Relaxed structures from a DFT study of a Ge vacancy near the interface of SiO2 on Si0.75Ge0.25(001) strained to Si

They can include metastable forms and reference structures, such as a clean host or a free molecule. Learned potentials proposed many of the starting structures, and made any amorphous part.

A periodic cell (Ge19H6O69Si113, charge +1, net moment 1 μB), relaxed in r2SCAN:
207
Lattice="10.8886 0 0 0 10.8886 0 0.5327 0.1803 30.2467" pbc="T T T"
O 2.823 8.17 0.161
O 8.342 2.676 0.261
Si 4.397 4.103 0.64
Si 1.666 7.077 0.607
Si 3.94 9.297 0.629
Si 1.271 1.261 0.719
Si 9.14 9.074 0.732
Si 7.253 1.543 0.77
Si 9.453 3.748 0.849
Si 7.452 7.344 0.756
Si 2.811 5.389 1.86
Si 5.581 8.168 1.943
Si 5.674 2.738 2.047
Si 8.315 5.489 1.969
Si 0.089 8.171 1.963
Si 2.813 10.891 1.971
Si 8.289 10.812 2.092
Si 0.051 2.58 2.2
Si 4.21 1.364 3.318
Si 1.505 4.04 3.331
Si 4.204 6.738 3.267
Si 1.463 9.512 3.345
Si 6.992 4.106 3.397
Si 9.697 6.767 3.373
Si 6.853 9.51 3.407
Si 9.612 1.231 3.521
Si 2.874 2.713 4.711
Ge 5.52 5.388 4.748
Si 2.86 8.125 4.655
Si 8.29 8.138 4.71
Si 8.301 2.703 4.778
Ge 0.13 5.369 4.762
Ge 0.114 10.768 4.848
Ge 5.498 10.864 4.782
Ge 1.518 1.345 6.144
Ge 1.525 6.785 6.134
Ge 6.938 6.775 6.134
Si 4.147 9.448 6.134
Ge 6.922 1.351 6.175
Si 4.18 4.016 6.173
Si 9.655 4.005 6.173
Si 9.601 9.419 6.199
Si 11.006 2.665 7.548
Si 2.842 5.383 7.547
Si 8.289 5.364 7.515
Si 5.529 8.119 7.509
Si 10.989 8.09 7.544
Si 2.835 10.817 7.526
Si 5.54 2.683 7.563
Si 8.273 10.818 7.552
Si 4.182 1.292 8.887
Si 9.631 1.308 8.903
Si 1.482 4.005 8.906
Si 6.945 4.015 8.902
Si 9.626 6.718 8.887
Si 4.19 6.764 8.9
Si 6.898 9.437 8.885
Si 1.469 9.462 8.883
Si 8.267 8.075 10.236
Si 2.875 2.674 10.259
Si 8.293 2.665 10.29
Ge 10.943 5.319 10.295
Ge 5.558 5.371 10.28
Si 2.835 8.136 10.26
Ge 5.501 10.769 10.277
Ge 10.975 10.796 10.29
Ge 6.908 1.267 11.648
Ge 1.474 6.744 11.633
Si 9.576 9.402 11.637
Ge 1.521 1.31 11.662
Si 4.225 3.986 11.679
Ge 6.936 6.751 11.727
Si 4.146 9.433 11.729
Si 9.594 3.984 11.758
Si 2.885 5.396 12.996
Si 10.902 8.032 13.003
Si 8.228 10.726 13.015
Si 5.54 2.597 13.061
Si 11.037 2.647 13.056
Si 5.535 8.108 13.104
Si 2.833 10.825 13.114
Si 8.206 5.314 13.171
Si 9.646 1.19 14.262
Si 1.593 4.027 14.346
Si 1.327 9.43 14.303
Si 4.129 6.784 14.447
Si 4.172 1.319 14.507
Si 6.889 3.859 14.527
Si 9.559 6.753 14.467
Si 6.863 9.463 14.483
Si 8.427 2.528 15.694
Ge 11.022 5.312 15.734
O 4.821 5.988 15.732
Si 2.813 8.259 15.669
Si 10.919 10.749 15.681
Si 3.203 3.05 15.8
Si 8.231 8.131 15.859
Ge 5.581 10.907 15.934
Si 5.186 4.424 16.083
O 1.144 0.866 16.361
Si 1.444 6.865 16.856
Si 10.106 3.55 16.992
Si 9.396 9.711 17.15
Si 7.325 1.14 17.206
Si 3.986 9.601 17.151
O 2.483 2.775 17.299
Si 0.995 2.078 17.433
O 5.668 4.291 17.641
Ge 7.066 7.234 17.728
O 8.355 10.855 17.716
H 3.047 10.5 17.875
H 9.653 3.971 18.328
O 1.115 7.264 18.374
O 6.897 2.082 18.476
O 10.018 8.965 18.47
Si 5.399 8.581 18.666
O 0.571 1.383 18.831
Si 6.432 3.585 18.897
O 7.691 4.527 19.33
O 9.73 6.42 19.346
Si 10.695 7.719 19.255
O 5.937 9.949 19.41
Si 8.131 6.092 19.538
O 4.793 7.604 19.837
O 5.436 3.461 20.146
Si 10.966 1.371 20.377
O 9.356 1.228 20.618
O 11.227 8.25 20.672
O 4.698 0.984 20.788
Si 5.641 10.571 20.881
O 0.532 2.785 20.977
O 0.741 10.921 21.032
O 7.83 6.484 21.082
Si 4.64 2.544 21.221
O 3.113 3.012 21.224
Si 4.598 7.833 21.439
O 7.051 0.131 21.504
O 1.595 5.13 21.626
Si 10.98 9.551 21.621
O 4.903 9.403 21.744
O 9.368 9.748 21.714
Si 8.621 0.302 21.751
Si 1.696 3.503 21.83
O 3.082 7.408 21.789
O 5.588 6.898 22.298
Si 7.065 6.275 22.499
Si 2.358 6.196 22.58
O 5.318 2.709 22.676
O 7.023 4.701 22.88
O 0.737 9.276 23.059
O 8.812 0.935 23.218
O 1.434 3.023 23.34
O 3.49 5.32 23.337
Si 6.227 3.554 23.711
O 1.378 6.809 23.694
O 7.775 7.09 23.694
H 1.914 3.406 24.083
Si 0.703 8.172 24.237
O 7.193 2.536 24.503
Si 8.11 1.208 24.647
O 10.091 7.811 24.631
O 5.31 4.284 24.829
Si 3.936 5.122 24.872
Si 8.644 7.282 25.043
O 7.219 10.802 25.103
O 2.736 4.239 25.528
O 1.471 8.761 25.504
O 4.116 6.556 25.577
O 9.306 1.49 25.694
O 8.743 5.846 25.799
O 5.479 8.829 25.928
O 8.011 8.416 26.011
Si 6.905 9.591 26.151
H 2.938 10.683 26.247
O 0.759 2.692 26.363
Si 4.594 7.668 26.657
Si 2.226 9.495 26.726
Si 10.155 2.236 26.841
Si 2.024 3.58 26.826
O 9.373 3.61 27.227
Si 8.976 5.185 27.26
O 3.302 8.403 27.303
O 3.109 2.636 27.554
O 5.268 4.184 27.65
O 6.91 10.242 27.635
O 1.611 4.787 27.805
O 5.453 6.86 27.779
O 1.138 9.951 27.838
O 10.34 1.156 28.046
O 5.355 1.474 27.986
O 10.17 6.03 27.985
O 7.606 5.325 28.094
Si 4.55 2.847 28.246
Si 6.025 5.454 28.348
Si 6.137 0.257 28.725
Si 0.584 5.52 28.808
Si 11.011 10.764 28.798
O 9.905 9.731 29.402
O 1.396 6.72 29.521
O 5.099 10.2 29.542
H 7.698 7.293 29.57
O 7.214 0.939 29.708
O 4.388 3.139 29.833
O 10.945 4.435 29.877
H 2.349 2.377 29.982
O 5.755 5.368 29.953
O 0.891 0.369 30.128

A periodic cell (Ge19H6O69Si113, charge +2), relaxed in r2SCAN:
207
Lattice="10.8886 0 0 0 10.8886 0 0.5327 0.1803 30.2467" pbc="T T T"
O 8.354 2.705 0.242
O 2.837 8.194 0.152
Si 4.422 4.111 0.607
Si 1.677 7.1 0.574
Si 3.959 9.316 0.614
Si 1.302 1.267 0.68
Si 7.275 1.56 0.736
Si 7.472 7.369 0.735
Si 9.16 9.097 0.723
Si 9.471 3.778 0.811
Si 2.84 5.414 1.836
Si 5.608 8.198 1.929
Si 2.85 0.039 1.956
Si 5.704 2.766 2.034
Si 8.343 5.522 1.952
Si 0.116 8.205 1.957
Si 8.324 10.847 2.083
Si 0.084 2.61 2.154
Si 4.231 6.774 3.241
Si 4.24 1.401 3.3
Si 1.527 4.073 3.297
Si 1.498 9.555 3.323
Si 7.022 4.148 3.372
Si 9.723 6.805 3.355
Si 6.88 9.549 3.386
Si 9.649 1.285 3.494
Si 2.902 8.172 4.645
Si 2.901 2.759 4.691
Ge 0.167 5.414 4.741
Ge 5.564 5.446 4.735
Si 8.325 8.189 4.697
Si 8.341 2.761 4.764
Ge 0.159 10.828 4.832
Ge 5.536 10.912 4.768
Ge 1.558 1.402 6.143
Ge 6.958 1.41 6.147
Si 4.213 4.071 6.133
Ge 1.563 6.832 6.107
Ge 6.977 6.841 6.13
Si 4.192 9.501 6.121
Si 9.691 4.069 6.16
Si 9.645 9.48 6.168
Si 0.157 2.742 7.546
Si 5.57 2.748 7.53
Si 2.892 5.442 7.52
Si 8.342 5.441 7.517
Si 0.152 8.158 7.514
Si 5.58 8.197 7.519
Si 2.889 10.872 7.526
Si 8.323 10.893 7.523
Si 4.239 1.358 8.877
Si 9.673 1.375 8.885
Si 1.536 4.085 8.894
Si 6.963 4.089 8.86
Si 4.233 6.819 8.875
Si 9.695 6.811 8.877
Si 1.518 9.51 8.87
Si 6.97 9.535 8.877
Si 2.909 2.729 10.24
Si 8.311 2.755 10.245
Si 8.353 8.19 10.226
Ge 5.604 5.448 10.267
Ge 11.039 5.442 10.298
Si 2.888 8.178 10.252
Ge 5.591 10.881 10.294
Ge 11.025 10.861 10.266
Ge 1.566 1.356 11.644
Si 4.245 4.055 11.641
Ge 6.986 1.403 11.699
Si 9.625 4.091 11.651
Ge 1.556 6.846 11.723
Ge 7.016 6.848 11.657
Si 4.232 9.476 11.668
Si 9.658 9.504 11.665
Si 11.007 2.732 12.939
Si 2.923 10.843 13.046
Si 5.592 2.795 13.096
Si 2.982 5.421 13.058
Si 8.31 5.458 13.096
Si 5.612 8.155 13.063
Si 11.005 8.2 13.091
Si 8.322 10.854 13.054
Si 9.692 1.383 14.319
Si 1.476 4.079 14.264
Si 4.277 1.327 14.404
Si 4.435 6.677 14.44
Si 1.566 9.498 14.425
Si 6.922 9.551 14.433
Si 6.867 4.222 14.466
Si 9.655 6.837 14.467
Si 2.712 2.595 15.572
Si 0.285 0.149 15.722
Si 8.334 2.763 15.72
Ge 11.073 5.431 15.749
Si 2.966 8.045 15.739
Si 8.349 8.296 15.798
Ge 5.616 10.931 15.915
O 1.401 1.468 16.398
Si 10.003 3.763 17.035
Si 1.793 6.517 17.087
Si 3.99 9.616 17.095
Si 9.553 9.893 17.143
Si 7.32 1.227 17.168
Si 3.3 3.808 17.531
O 2.9 5.383 17.518
O 8.441 0.108 17.636
Ge 7.042 7.444 17.602
H 2.954 10.53 17.661
Si 0.795 2.328 17.788
O 4.827 3.735 18.054
H 9.503 4.219 18.34
O 2.144 3.013 18.411
O 1.082 7.146 18.408
O 10.086 9.018 18.413
O 6.806 2.061 18.472
Si 5.345 8.68 18.687
O 11.068 1.213 18.773
Si 6.134 3.443 18.999
O 7.257 4.631 18.993
O 9.528 6.461 19.148
Si 10.634 7.664 19.161
Si 7.934 6.089 19.376
O 5.94 9.95 19.535
O 4.769 7.585 19.764
Si 10.809 1.215 20.396
O 5.596 3.255 20.492
O 9.223 1.129 20.738
O 11.038 8.111 20.654
O 0.537 2.603 20.912
O 4.617 0.847 21.011
O 7.743 6.301 20.972
Si 5.587 10.456 21.044
O 0.628 10.76 20.958
O 3.117 2.931 21.318
Si 4.532 7.688 21.381
Si 4.617 2.401 21.461
O 1.513 4.974 21.634
Si 10.889 9.409 21.617
O 3.015 7.233 21.678
O 6.969 10.887 21.733
Si 1.641 3.352 21.831
O 4.833 9.231 21.798
O 9.299 9.656 21.848
Si 8.546 0.204 21.906
O 5.521 6.712 22.191
Si 7.006 6.121 22.417
Si 2.303 6.062 22.544
O 6.981 4.558 22.845
O 5.211 2.565 22.949
O 0.761 9.157 23.003
O 8.798 0.912 23.323
O 1.326 2.865 23.332
O 3.46 5.229 23.313
O 7.704 6.97 23.599
O 1.354 6.703 23.671
Si 6.207 3.506 23.816
H 1.812 3.24 24.075
Si 0.66 8.065 24.191
O 10.018 7.736 24.488
O 7.21 2.549 24.636
Si 8.097 1.198 24.747
O 5.335 4.362 24.878
Si 3.909 5.112 24.857
Si 8.581 7.213 24.94
O 7.178 10.799 25.151
O 2.739 4.197 25.518
O 4.035 6.57 25.531
O 1.355 8.639 25.51
O 8.721 5.804 25.742
O 9.3 1.441 25.794
O 7.955 8.358 25.906
O 5.434 8.824 25.93
Si 6.878 9.547 26.144
H 2.846 10.607 26.081
O 0.758 2.694 26.393
Si 4.536 7.656 26.627
Si 2.155 9.448 26.656
Si 2.039 3.571 26.833
Si 10.158 2.246 26.891
O 9.366 3.621 27.242
Si 8.977 5.198 27.222
O 3.248 8.397 27.275
O 3.127 2.627 27.562
O 5.309 4.153 27.642
O 6.929 10.17 27.648
O 5.397 6.833 27.739
O 1.647 4.8 27.799
O 1.112 9.974 27.783
O 10.192 6.048 27.915
O 5.387 1.452 27.961
O 10.368 1.209 28.13
O 7.614 5.381 28.067
Si 4.58 2.825 28.232
Si 6.028 5.456 28.311
Si 6.169 0.237 28.702
Si 0.595 5.55 28.761
Si 11.034 10.773 28.796
O 9.922 9.745 29.397
O 1.396 6.752 29.495
H 7.717 7.319 29.55
O 5.116 10.211 29.533
O 7.243 0.935 29.688
O 4.426 3.12 29.826
O 10.942 4.476 29.838
H 2.352 2.373 29.919
O 5.768 5.379 29.923
O 0.956 0.319 30.13

A periodic cell (Ge19H6O69Si113, charge +3, net moment 1 μB), relaxed in r2SCAN:
207
Lattice="10.8886 0 0 0 10.8886 0 0.5327 0.1803 30.2467" pbc="T T T"
O 2.813 8.162 0.178
O 8.345 2.662 0.274
Si 4.375 4.095 0.613
Si 1.653 7.068 0.586
Si 3.935 9.29 0.618
Si 1.257 1.235 0.682
Si 7.245 1.533 0.747
Si 7.436 7.326 0.735
Si 9.121 9.062 0.7
Si 9.462 3.741 0.826
Si 2.804 5.381 1.875
Si 5.578 8.154 1.946
Si 5.656 2.73 2.044
Si 8.309 5.48 1.965
Si 0.071 8.168 1.964
Si 2.803 10.886 1.97
Si 8.286 10.798 2.094
Si 0.068 2.572 2.188
Si 4.204 1.353 3.311
Si 1.503 4.03 3.332
Si 4.2 6.73 3.26
Si 1.458 9.502 3.328
Si 6.987 4.096 3.375
Si 9.69 6.759 3.367
Si 6.852 9.497 3.404
Si 9.614 1.232 3.494
Si 2.872 2.701 4.729
Si 2.856 8.119 4.673
Si 8.289 8.128 4.729
Si 8.297 2.699 4.785
Ge 0.129 5.365 4.771
Ge 5.528 5.386 4.76
Ge 5.497 10.857 4.789
Ge 0.111 10.761 4.852
Ge 1.516 1.325 6.149
Ge 1.528 6.771 6.139
Ge 6.941 6.768 6.149
Si 4.152 9.441 6.138
Ge 6.924 1.34 6.173
Si 4.193 4.003 6.171
Si 9.656 3.999 6.172
Si 9.607 9.413 6.201
Si 8.297 5.356 7.539
Si 5.53 8.118 7.535
Si 5.542 2.665 7.585
Si 11.006 2.658 7.562
Si 2.864 5.381 7.559
Si 11.001 8.084 7.564
Si 2.836 10.799 7.55
Si 8.277 10.816 7.567
Si 4.186 1.265 8.909
Si 9.64 1.296 8.916
Si 1.512 3.989 8.892
Si 6.944 4.006 8.908
Si 9.644 6.71 8.9
Si 4.2 6.759 8.925
Si 1.483 9.44 8.911
Si 6.909 9.439 8.897
Si 8.277 8.078 10.245
Si 2.878 2.658 10.275
Si 8.292 2.663 10.305
Ge 11.005 5.323 10.292
Ge 5.57 5.363 10.311
Si 2.848 8.118 10.317
Ge 5.5 10.743 10.328
Ge 10.989 10.788 10.316
Ge 1.545 1.288 11.682
Ge 6.906 1.279 11.67
Si 4.206 3.989 11.69
Si 9.657 3.967 11.71
Ge 1.512 6.71 11.694
Ge 6.963 6.75 11.731
Si 9.593 9.385 11.65
Si 4.167 9.386 11.807
Si 10.934 8.034 13.027
Si 8.216 10.713 13.012
Si 5.528 2.648 13.106
Si 11.038 2.627 13.06
Si 2.898 5.344 13.092
Si 8.341 5.371 13.115
Si 5.531 7.991 13.196
Si 2.857 10.834 13.163
Si 9.626 1.18 14.24
Si 7.079 3.874 14.341
Si 1.42 9.367 14.326
Si 1.519 3.996 14.406
Si 9.681 6.713 14.534
Si 6.839 9.461 14.475
Si 4.197 1.356 14.564
Si 4.27 6.541 14.626
Si 10.871 10.659 15.632
Si 8.442 2.571 15.708
Si 2.826 8.1 15.686
Si 8.186 8.059 15.787
Si 3.088 3.001 15.875
Ge 11.124 5.367 15.877
Ge 5.58 10.887 15.953
O 1.028 0.755 16.41
Si 4.313 4.911 16.587
Si 10.121 3.56 17.008
Si 1.857 6.581 17.146
Si 3.955 9.553 17.092
Si 7.287 1.187 17.175
Si 9.332 9.703 17.203
O 2.411 2.607 17.355
Si 0.9 1.98 17.475
O 3.161 5.641 17.524
O 5.598 4.572 17.566
O 8.341 10.912 17.722
Ge 7.187 7.413 17.772
H 3.004 10.453 17.8
O 6.762 2.227 18.326
H 9.608 3.896 18.349
O 10.043 8.935 18.448
O 1.213 7.213 18.493
Si 5.368 8.672 18.68
Si 6.315 3.726 18.793
O 0.443 1.29 18.853
O 7.62 4.612 19.226
O 9.749 6.431 19.326
Si 10.768 7.707 19.258
O 5.942 10.024 19.399
Si 8.171 6.106 19.555
O 4.871 7.63 19.831
O 5.332 3.562 20.042
Si 10.89 1.387 20.413
O 4.675 1.062 20.712
O 9.28 1.274 20.655
O 11.199 8.285 20.689
O 0.493 2.829 20.912
Si 5.596 10.646 20.873
O 7.839 6.498 21.076
O 0.662 10.96 21.108
Si 4.599 2.621 21.156
O 3.067 3.055 21.207
Si 4.608 7.876 21.433
O 6.985 0.188 21.543
O 1.558 5.173 21.605
Si 10.898 9.569 21.643
O 3.099 7.414 21.738
O 4.835 9.467 21.695
O 9.28 9.751 21.665
Si 8.563 0.317 21.771
Si 1.643 3.545 21.794
O 5.628 6.998 22.318
Si 2.354 6.225 22.548
Si 7.085 6.327 22.514
O 5.33 2.782 22.582
O 7.015 4.759 22.894
O 0.602 9.291 23.098
O 8.804 0.898 23.249
O 1.353 3.056 23.296
O 3.485 5.342 23.303
Si 6.211 3.581 23.676
O 1.404 6.86 23.673
O 7.854 7.128 23.677
H 1.844 3.415 24.043
Si 0.704 8.186 24.265
O 7.167 2.542 24.454
Si 8.071 1.213 24.651
O 5.274 4.267 24.805
Si 3.909 5.12 24.841
O 10.15 7.746 24.782
Si 8.656 7.283 25.074
O 7.165 10.819 25.111
O 2.702 4.237 25.488
O 1.53 8.822 25.474
O 4.095 6.538 25.579
O 9.247 1.498 25.721
O 8.667 5.838 25.826
O 5.461 8.815 25.916
O 8.002 8.434 26.006
Si 6.879 9.59 26.138
O 0.731 2.685 26.345
H 2.982 10.71 26.329
Si 4.58 7.654 26.647
Si 2.251 9.508 26.738
Si 10.132 2.235 26.84
Si 1.999 3.58 26.787
O 9.368 3.611 27.256
Si 8.948 5.179 27.275
O 3.3 8.391 27.319
O 3.085 2.645 27.531
O 5.257 4.179 27.648
O 6.883 10.227 27.635
O 1.589 4.789 27.773
O 5.452 6.856 27.771
O 1.139 9.935 27.848
O 10.339 1.155 28.049
O 5.329 1.472 27.991
O 10.143 6.037 27.993
O 7.596 5.302 28.146
Si 4.522 2.848 28.224
Si 6.011 5.45 28.34
Si 6.118 0.254 28.708
Si 0.57 5.517 28.778
Si 10.998 10.752 28.78
O 9.882 9.717 29.381
O 1.391 6.708 29.512
O 5.087 10.203 29.549
H 7.671 7.277 29.554
O 7.2 0.932 29.7
O 4.349 3.138 29.822
H 2.329 2.327 29.921
O 10.949 4.433 29.867
O 5.721 5.375 29.952
O 0.849 0.335 30.148

A periodic cell (Ge19H6O69Si113, charge +4), relaxed in r2SCAN:
207
Lattice="10.8886 0 0 0 10.8886 0 0.5327 0.1803 30.2467" pbc="T T T"
O 2.81 8.163 0.182
O 8.346 2.659 0.277
Si 4.37 4.092 0.595
Si 1.648 7.068 0.57
Si 3.934 9.292 0.605
Si 1.251 1.227 0.661
Si 7.244 1.53 0.73
Si 7.429 7.319 0.718
Si 9.112 9.056 0.679
Si 9.465 3.741 0.814
Si 2.803 5.38 1.876
Si 5.578 8.151 1.942
Si 5.65 2.726 2.041
Si 8.304 5.479 1.962
Si 0.063 8.17 1.964
Si 2.799 10.887 1.966
Si 8.287 10.793 2.094
Si 0.076 2.571 2.18
Si 4.202 1.349 3.306
Si 1.502 4.029 3.328
Si 4.197 6.732 3.251
Si 1.456 9.502 3.318
Si 6.982 4.092 3.364
Si 9.686 6.757 3.363
Si 6.852 9.492 3.399
Si 9.616 1.235 3.48
Si 2.871 2.699 4.731
Si 2.854 8.118 4.677
Si 8.288 8.125 4.733
Si 8.294 2.699 4.787
Ge 0.127 5.364 4.77
Ge 5.527 5.389 4.761
Ge 5.497 10.855 4.788
Ge 0.109 10.76 4.852
Ge 1.514 1.324 6.148
Ge 1.525 6.769 6.138
Ge 6.94 6.766 6.15
Si 4.152 9.441 6.138
Ge 6.924 1.335 6.171
Si 4.193 4.003 6.169
Si 9.656 3.998 6.17
Si 9.605 9.412 6.201
Si 8.298 5.354 7.541
Si 5.528 8.116 7.539
Si 5.544 2.663 7.585
Si 11.005 2.656 7.564
Si 2.864 5.38 7.561
Si 11.002 8.084 7.567
Si 2.836 10.797 7.553
Si 8.277 10.815 7.57
Si 4.184 1.268 8.908
Si 9.639 1.295 8.919
Si 1.509 3.989 8.895
Si 6.944 4.005 8.908
Si 9.64 6.713 8.9
Si 4.198 6.759 8.927
Si 1.483 9.44 8.916
Si 6.907 9.44 8.902
Si 8.278 8.079 10.248
Si 2.876 2.657 10.278
Si 8.293 2.663 10.302
Ge 11.008 5.331 10.292
Ge 5.571 5.361 10.308
Si 2.848 8.117 10.32
Ge 5.491 10.741 10.328
Ge 10.989 10.787 10.319
Ge 1.545 1.287 11.688
Ge 6.912 1.273 11.668
Si 4.203 3.995 11.688
Si 9.661 3.962 11.709
Ge 1.513 6.711 11.701
Ge 6.955 6.754 11.729
Si 9.594 9.384 11.656
Si 4.165 9.386 11.813
Si 10.935 8.034 13.033
Si 8.213 10.708 13.017
Si 5.506 2.632 13.101
Si 11.042 2.631 13.066
Si 2.899 5.343 13.097
Si 8.356 5.396 13.109
Si 5.531 7.993 13.2
Si 2.855 10.833 13.17
Si 9.63 1.177 14.236
Si 7.174 3.775 14.248
Si 1.419 9.366 14.336
Si 1.522 3.997 14.414
Si 6.84 9.458 14.483
Si 4.193 1.347 14.582
Si 4.273 6.54 14.627
Si 9.689 6.718 14.552
Si 10.873 10.661 15.649
Si 8.456 2.561 15.744
Si 2.828 8.098 15.695
Si 8.186 8.061 15.8
Si 3.089 3 15.886
Ge 11.134 5.37 15.888
Ge 5.578 10.877 15.962
O 1.034 0.769 16.401
Si 4.316 4.907 16.6
Si 10.139 3.567 17.026
Si 3.953 9.549 17.106
Si 7.276 1.171 17.193
Si 1.865 6.583 17.163
Si 9.338 9.703 17.218
O 2.418 2.606 17.367
Si 0.908 1.976 17.489
O 3.171 5.642 17.533
O 5.617 4.565 17.551
O 8.34 10.907 17.733
Ge 7.196 7.418 17.791
H 2.996 10.45 17.803
O 6.764 2.225 18.333
H 9.605 3.893 18.361
O 1.219 7.215 18.505
O 10.043 8.926 18.455
Si 5.371 8.677 18.697
Si 6.32 3.727 18.798
O 0.441 1.27 18.852
O 7.627 4.61 19.223
O 9.757 6.425 19.333
Si 10.773 7.704 19.275
O 5.941 10.038 19.398
Si 8.181 6.099 19.568
O 4.886 7.631 19.843
O 5.328 3.573 20.037
Si 10.891 1.388 20.417
O 4.671 1.074 20.705
O 9.28 1.283 20.653
O 11.199 8.29 20.701
O 0.5 2.838 20.888
Si 5.593 10.66 20.876
O 7.836 6.498 21.078
O 0.659 10.965 21.12
Si 4.596 2.631 21.156
O 3.067 3.067 21.205
Si 4.614 7.886 21.447
O 6.982 0.205 21.539
O 1.558 5.185 21.593
O 3.104 7.423 21.738
O 4.835 9.479 21.694
Si 10.89 9.575 21.653
O 9.272 9.759 21.657
Si 8.56 0.327 21.77
Si 1.639 3.557 21.783
O 5.637 7.017 22.336
Si 2.354 6.232 22.542
Si 7.091 6.335 22.525
O 5.334 2.79 22.578
O 7.015 4.768 22.904
O 0.577 9.296 23.113
O 8.803 0.906 23.248
O 1.336 3.066 23.281
O 3.483 5.347 23.297
Si 6.21 3.586 23.679
O 1.402 6.867 23.666
O 7.883 7.135 23.672
H 1.827 3.42 24.031
Si 0.707 8.187 24.274
O 7.163 2.545 24.458
Si 8.065 1.215 24.648
O 5.267 4.268 24.806
Si 3.903 5.122 24.835
O 10.169 7.737 24.824
Si 8.665 7.283 25.08
O 7.159 10.82 25.104
O 2.694 4.237 25.477
O 1.553 8.828 25.469
O 4.084 6.536 25.582
O 9.238 1.493 25.725
O 8.653 5.835 25.828
O 5.458 8.812 25.906
O 8.001 8.435 26.004
Si 6.876 9.588 26.126
O 0.725 2.683 26.338
H 2.99 10.721 26.344
Si 4.578 7.655 26.641
Si 2.261 9.513 26.737
Si 10.128 2.234 26.835
Si 1.993 3.578 26.774
O 9.367 3.609 27.262
Si 8.942 5.175 27.272
O 3.307 8.396 27.327
O 3.08 2.644 27.522
O 5.254 4.179 27.646
O 6.879 10.223 27.627
O 1.587 4.785 27.767
O 5.455 6.858 27.768
O 1.142 9.932 27.848
O 5.327 1.475 27.987
O 10.136 6.037 27.992
O 10.34 1.158 28.052
Si 4.516 2.848 28.212
O 7.596 5.296 28.155
Si 6.009 5.451 28.331
Si 6.116 0.253 28.692
Si 0.568 5.518 28.763
Si 10.995 10.748 28.769
O 9.874 9.712 29.368
O 1.389 6.709 29.502
H 7.661 7.27 29.539
O 5.086 10.207 29.544
O 7.2 0.928 29.692
O 4.337 3.135 29.815
H 2.318 2.309 29.888
O 10.953 4.44 29.866
O 5.715 5.376 29.948
O 0.834 0.32 30.155
